Relaxed point defects in La3BiO7 (Cmcm)

Each is one defect in a periodic cell, named by the atoms that it adds and removes. Nearby atoms may have rearranged, and its site needn't be the most stable one. Unless it was free, the lattice is the bulk crystal's, which may come from another functional.

One O vacancy (Bi6La18O41, charge +2), loosely relaxed in r2SCAN:
65
Lattice="3.928 -5.6013 -7.9964 3.928 5.6013 -7.9964 7.856 0 7.9964" pbc="T T T"
La 7.844 -0.053 -11.983
Bi 11.703 0.014 -11.998
La 5.928 -2.946 -9.99
O 7.821 -1.588 -10.018
O 11.721 0.796 -10.01
La 5.861 2.611 -9.956
O 7.832 1.285 -9.92
O 5.434 -1.413 -8.181
O 10.185 -1.375 -8.206
O 6.269 4.227 -8.206
La 7.827 -0.047 -7.958
Bi 11.756 0.016 -8.013
O 6.252 -4.196 -7.791
O 5.493 1.381 -7.779
O 10.198 1.422 -7.803
O 3.891 -4.125 -6.11
La 5.748 -2.718 -6.038
La 9.886 -2.597 -6.007
O 11.781 -0.749 -6.007
O 7.877 1.551 -6.022
La 6.008 2.956 -6.015
La 9.708 2.995 -6.018
O 3.907 4.101 -5.994
O 7.776 -1.442 -5.917
O 3.891 -0.828 -5.916
O 6.202 -4.183 -4.203
O 9.351 -4.187 -4.24
O 2.168 1.137 -4.219
O 5.632 1.129 -4.212
O 10.252 1.427 -4.23
O 13.386 1.438 -4.203
Bi 11.823 0.03 -3.999
Bi 3.898 0.062 -3.967
La 8.088 0.104 -4.015
O 13.377 -1.386 -3.81
O 10.244 -1.349 -3.768
O 6.222 4.203 -3.803
O 9.365 4.245 -3.767
O 3.911 -1.873 -3.305
O 7.685 -1.492 -2.223
O 11.921 4.106 -2.22
O 11.669 -4.121 -1.993
La 5.885 -2.975 -1.965
La 9.596 -2.904 -2.016
O 11.814 0.789 -1.993
O 3.892 0.89 -2.006
O 7.925 1.493 -1.968
La 5.795 2.659 -1.975
La 9.996 2.692 -2.009
O 5.489 -1.35 -0.22
O 10.149 -1.346 -0.22
O 9.454 4.268 -0.235
La 11.777 -5.59 -0.029
Bi 3.91 0.022 -0.006
Bi 11.757 0.007 0.008
La 7.84 0.062 0.011
O 9.357 -4.15 0.194
O 5.46 1.419 0.215
O 10.231 1.421 0.236
La 9.889 -2.701 1.924
O 7.793 1.557 1.932
O 7.874 -1.4 2.032
O 3.893 -0.758 1.995
La 9.663 2.98 1.971
La 7.576 0.101 3.97

One O vacancy (Bi6La18O41), relaxed in r2SCAN:
65
Lattice="3.928 -5.6013 -7.9964 3.928 5.6013 -7.9964 7.856 0 7.9964" pbc="T T T"
La 7.849 0.006 -12.002
La 6.012 -2.971 -10.027
O 7.864 -1.493 -9.997
O 11.781 0.77 -9.984
O 7.847 1.488 -10.016
La 5.75 2.671 -10.024
O 5.523 -1.394 -8.268
O 10.223 -1.385 -8.214
O 6.323 4.207 -8.244
Bi 3.923 -0.032 -7.981
La 7.793 -0.013 -8.019
Bi 11.801 -0.019 -7.976
La 15.696 0.004 -7.989
O 6.221 -4.231 -7.756
O 5.494 1.365 -7.766
O 10.262 1.418 -7.778
La 5.792 -2.704 -6.099
O 7.903 1.538 -6.073
O 3.921 -4.07 -5.97
La 9.939 -2.627 -5.992
O 7.821 -1.414 -5.981
O 3.99 -0.892 -6.027
O 11.781 -0.791 -5.981
La 5.987 2.889 -5.957
La 9.702 3.013 -6.004
O 3.946 4.161 -5.996
O 9.368 -4.178 -4.237
O 6.267 -4.111 -4.174
O 5.747 1.282 -4.151
O 2.521 1.359 -4.238
O 10.236 1.412 -4.226
O 13.371 1.359 -4.23
Bi 7.828 -5.575 -4.002
Bi 11.813 -0.003 -3.986
La 8.023 0.133 -4.042
O 2.044 -1.416 -3.865
Bi 3.961 -0.129 -3.884
O 10.239 -1.372 -3.762
O 13.375 -1.408 -3.791
O 9.386 4.216 -3.768
O 6.24 4.272 -3.786
O 7.723 -1.514 -2.203
O 11.763 -4.145 -2.026
La 9.687 -2.953 -2.026
O 11.788 0.787 -1.991
O 7.899 1.464 -1.951
La 5.789 2.63 -2.022
La 9.939 2.661 -1.963
La 6.023 -3.055 -1.883
O 3.915 0.94 -1.895
O 11.754 4.115 -1.916
O 10.158 -1.373 -0.269
O 5.498 -1.371 -0.248
O 9.435 4.196 -0.179
Bi 3.923 0.019 0.008
La 7.84 0.038 0.009
O 9.426 -4.215 0.204
O 10.222 1.374 0.236
O 5.507 1.388 0.278
O 7.821 -1.421 1.93
La 9.909 -2.615 2
O 3.892 -0.772 2.001
O 7.866 1.516 2.016
La 9.742 2.923 2.024
La 7.896 -0.039 4.005

One O vacancy (Bi6La18O41, charge +1, atomic moments summing to 0.9 μB), loosely relaxed in r2SCAN:
65
Lattice="3.928 -5.6013 -7.9964 3.928 5.6013 -7.9964 7.856 0 7.9964" pbc="T T T"
La 7.843 -0.056 -11.982
Bi 11.704 0.017 -12
La 5.934 -2.973 -10.006
O 7.83 -1.606 -10.039
O 11.715 0.797 -10.013
La 5.891 2.626 -9.968
O 7.83 1.246 -9.897
O 5.466 -1.409 -8.227
O 10.185 -1.372 -8.205
O 6.273 4.221 -8.198
La 7.806 -0.069 -7.97
Bi 11.756 0.018 -8.014
O 6.223 -4.207 -7.765
O 5.496 1.374 -7.78
O 10.221 1.439 -7.8
O 3.879 -4.145 -6.101
O 7.898 1.547 -6.052
La 5.726 -2.71 -6.042
La 9.877 -2.59 -6.007
O 3.881 -0.895 -6.022
O 11.782 -0.751 -6.007
La 6.009 2.927 -5.996
La 9.716 3.005 -6.021
O 3.913 4.089 -5.981
O 7.762 -1.444 -5.908
O 6.208 -4.176 -4.209
O 9.357 -4.188 -4.243
O 2.081 1.214 -4.174
O 5.727 1.201 -4.158
O 10.247 1.431 -4.231
O 13.37 1.458 -4.213
Bi 11.822 0.036 -4
Bi 3.901 0.065 -3.977
La 8.061 0.128 -4.019
O 13.386 -1.36 -3.807
O 10.25 -1.35 -3.768
O 6.218 4.22 -3.797
O 9.359 4.241 -3.759
O 3.915 -1.961 -3.289
O 7.67 -1.489 -2.235
O 11.93 4.109 -2.216
O 11.65 -4.126 -1.967
La 5.855 -2.964 -1.977
La 9.587 -2.905 -2.022
O 11.817 0.795 -1.997
O 3.892 0.912 -1.95
La 5.791 2.633 -1.985
La 10.008 2.691 -2.002
O 7.947 1.493 -1.949
O 10.107 -1.332 -0.27
O 5.493 -1.346 -0.212
O 9.453 4.27 -0.239
Bi 3.907 0.033 -0.005
Bi 11.758 -0.013 -0.002
La 7.84 0.055 0
O 9.361 -4.152 0.191
O 5.465 1.423 0.244
O 10.242 1.425 0.236
La 9.895 -2.689 1.913
O 7.785 1.565 1.914
O 7.881 -1.393 2.038
O 3.894 -0.764 1.997
La 9.668 2.958 1.996
La 7.607 0.125 3.971
La 7.856 0.002 7.982

One O vacancy (Bi6La18O41, charge -2), loosely relaxed in r2SCAN:
65
Lattice="3.928 -5.6013 -7.9964 3.928 5.6013 -7.9964 7.856 0 7.9964" pbc="T T T"
La 7.872 -0.032 -11.989
O 7.885 1.447 -10.08
La 5.986 -2.938 -9.961
O 7.853 -1.509 -10.047
O 11.782 0.807 -9.995
La 5.796 2.666 -10.027
O 6.277 4.246 -8.255
O 10.241 -1.416 -8.23
O 5.615 -1.425 -8.086
La 7.763 0.021 -8.004
Bi 11.759 -0.003 -7.998
O 5.771 1.476 -7.877
O 6.289 -4.253 -7.805
Bi 3.949 0.085 -7.818
O 10.25 1.426 -7.78
O 3.924 -4.043 -5.996
La 5.873 -2.739 -6.018
La 9.92 -2.621 -5.992
O 7.879 -1.439 -6.014
O 11.765 -0.774 -5.971
O 7.911 1.507 -6.004
La 6.065 2.962 -6.019
La 9.714 2.978 -6.003
O 3.924 4.107 -5.998
O 6.289 -4.253 -4.242
O 9.384 -4.174 -4.214
Bi 3.9 0.083 -4.174
O 13.352 1.343 -4.186
O 10.28 1.426 -4.201
O 5.736 1.473 -4.17
O 2.087 1.477 -4.117
La 7.732 0.014 -4.011
O 2.228 -1.423 -3.907
O 5.605 -1.437 -3.927
Bi 11.772 -0.011 -3.932
O 6.291 4.248 -3.769
O 9.399 4.189 -3.765
O 10.248 -1.425 -3.736
O 13.355 -1.359 -3.737
La 6.011 -2.928 -2.079
O 3.925 0.751 -2.105
O 7.854 -1.497 -1.995
O 7.852 1.444 -2.004
La 5.782 2.624 -2.034
La 9.923 2.624 -1.964
O 11.753 -4.15 -1.912
La 9.698 -2.926 -1.918
O 11.783 0.751 -1.893
O 11.78 4.09 -1.943
O 5.453 -1.43 -0.264
O 9.42 4.251 -0.227
O 10.106 -1.436 -0.066
Bi 3.936 -0.011 -0.066
La 7.977 0.023 0.009
La 11.765 5.57 -0.007
O 9.417 -4.251 0.243
O 5.436 1.419 0.203
O 9.967 1.477 0.17
La 9.828 -2.741 2.023
O 7.825 -1.431 2.014
O 3.944 -0.773 1.974
O 7.795 1.505 2.012
La 9.642 2.962 2.022
Bi 3.948 -0.003 4
La 7.945 0.027 4.013

One O vacancy (Bi6La18O41, charge -1, atomic moments summing to 0.9 μB), loosely relaxed in r2SCAN:
65
Lattice="3.928 -5.6013 -7.9964 3.928 5.6013 -7.9964 7.856 0 7.9964" pbc="T T T"
La 7.867 -0.025 -11.989
O 7.874 1.449 -10.058
La 5.986 -2.943 -9.978
O 7.841 -1.501 -10.027
O 11.779 0.813 -10.003
La 5.79 2.666 -10.031
O 6.293 4.227 -8.257
O 10.207 -1.394 -8.229
O 5.548 -1.419 -8.093
La 7.807 0.026 -8.004
Bi 11.753 -0.001 -8.009
O 5.671 1.469 -7.855
O 6.289 -4.25 -7.823
Bi 3.933 0.077 -7.84
O 10.231 1.423 -7.793
O 3.922 -4.046 -6.001
La 5.871 -2.748 -6.021
La 9.923 -2.624 -6.002
O 7.874 -1.437 -6.022
O 11.762 -0.766 -5.983
O 7.886 1.514 -6.015
La 6.046 2.983 -6.015
La 9.705 2.979 -6.008
O 3.919 4.136 -6.005
O 6.289 -4.244 -4.236
O 9.404 -4.183 -4.215
Bi 3.91 0.076 -4.181
O 10.255 1.419 -4.206
O 13.34 1.35 -4.186
O 5.677 1.463 -4.188
O 2.16 1.471 -4.146
La 7.764 0.016 -4.02
O 2.283 -1.419 -3.916
O 5.564 -1.42 -3.937
Bi 11.76 -0.013 -3.944
O 10.217 -1.41 -3.758
O 6.295 4.241 -3.772
O 9.413 4.199 -3.777
O 13.338 -1.371 -3.75
La 6.003 -2.926 -2.07
O 3.929 0.739 -2.117
O 7.852 -1.496 -2.005
O 7.851 1.448 -2.005
La 5.774 2.632 -2.03
La 9.925 2.631 -1.984
O 11.785 4.1 -1.975
O 11.756 -4.149 -1.947
La 9.7 -2.929 -1.946
O 11.771 0.739 -1.904
O 5.485 -1.406 -0.258
O 9.402 4.236 -0.238
O 10.136 -1.414 -0.073
Bi 3.94 -0.011 -0.074
La 7.927 0.02 0.004
La 11.763 5.581 -0.021
O 9.417 -4.247 0.223
O 5.446 1.418 0.191
O 10.043 1.467 0.183
La 9.829 -2.749 2.013
O 7.826 -1.433 2.006
O 3.939 -0.764 1.969
O 7.815 1.511 1.993
La 9.653 2.983 2.013
Bi 3.948 -0.001 3.996
La 7.909 0.029 3.995
